Relaxed structures: Ga2O3

Biaxial strain was applied to Ga2O3 in the (100) plane. Positive strain is tensile. The atoms and the rest of the lattice relaxed, so that the only stress is the imposed one.

Ga2O3 (Pbcn), relaxed in r2SCAN:
{"group": "Pbcn", "cell": {"a": 7.35, "b": 4.996, "c": 5.11}, "sites": [["Ga", "8d", 0.1138, 0.2473, 0.0286], ["O", "4c", 0, 0.0474, 0.75], ["O", "8d", 0.1537, 0.3925, 0.3972]]}

Ga2O3 (Pbcn), -1% biaxial strain in the (100) plane, relaxed in r2SCAN:
{"group": "Pbcn", "cell": {"a": 7.433, "b": 4.946, "c": 5.059}, "sites": [["Ga", "8d", 0.1154, 0.2465, 0.0292], ["O", "4c", 0, 0.0488, 0.75], ["O", "8d", 0.1547, 0.3926, 0.3957]]}

Ga2O3 (Pbcn), -1% biaxial strain in the (100) plane, relaxed in PBEsol:
{"group": "Pbcn", "cell": {"a": 7.438, "b": 4.963, "c": 5.071}, "sites": [["Ga", "8d", 0.1156, 0.2467, 0.029], ["O", "4c", 0, 0.048, 0.75], ["O", "8d", 0.1541, 0.392, 0.3962]]}

Ga2O3 (Pbcn), +1% biaxial strain in the (100) plane, relaxed in r2SCAN:
{"group": "Pbcn", "cell": {"a": 7.276, "b": 5.046, "c": 5.161}, "sites": [["Ga", "8d", 0.1123, 0.2478, 0.0278], ["O", "4c", 0, 0.0459, 0.75], ["O", "8d", 0.153, 0.3924, 0.3989]]}

Ga2O3 (Pbcn), +1% biaxial strain in the (100) plane, relaxed in PBEsol:
{"group": "Pbcn", "cell": {"a": 7.283, "b": 5.063, "c": 5.173}, "sites": [["Ga", "8d", 0.1126, 0.2479, 0.0277], ["O", "4c", 0, 0.0453, 0.75], ["O", "8d", 0.1526, 0.392, 0.3987]]}

Ga2O3 (Pbcn), +2% biaxial strain in the (100) plane, relaxed in r2SCAN:
{"group": "Pbcn", "cell": {"a": 7.21, "b": 5.096, "c": 5.213}, "sites": [["Ga", "8d", 0.1109, 0.248, 0.0268], ["O", "4c", 0, 0.0442, 0.75], ["O", "8d", 0.1524, 0.3924, 0.401]]}

Ga2O3 (Pbcn), +2% biaxial strain in the (100) plane, relaxed in PBEsol:
{"group": "Pbcn", "cell": {"a": 7.218, "b": 5.113, "c": 5.224}, "sites": [["Ga", "8d", 0.1113, 0.2481, 0.0268], ["O", "4c", 0, 0.0437, 0.75], ["O", "8d", 0.1521, 0.392, 0.4004]]}

Ga2O3 (Pbcn), +2% biaxial strain in the (100) plane, other dimensions held, relaxed in r2SCAN:
{"group": "Pbcn", "cell": {"a": 7.35, "b": 5.096, "c": 5.213}, "sites": [["Ga", "8d", 0.1117, 0.2479, 0.0266], ["O", "4c", 0, 0.0446, 0.75], ["O", "8d", 0.153, 0.3927, 0.4002]]}

Ga2O3 (Pbcn), +2% biaxial strain in the (100) plane, other dimensions held, relaxed in PBEsol:
{"group": "Pbcn", "cell": {"a": 7.356, "b": 5.113, "c": 5.224}, "sites": [["Ga", "8d", 0.1119, 0.248, 0.0265], ["O", "4c", 0, 0.044, 0.75], ["O", "8d", 0.1525, 0.3922, 0.3999]]}
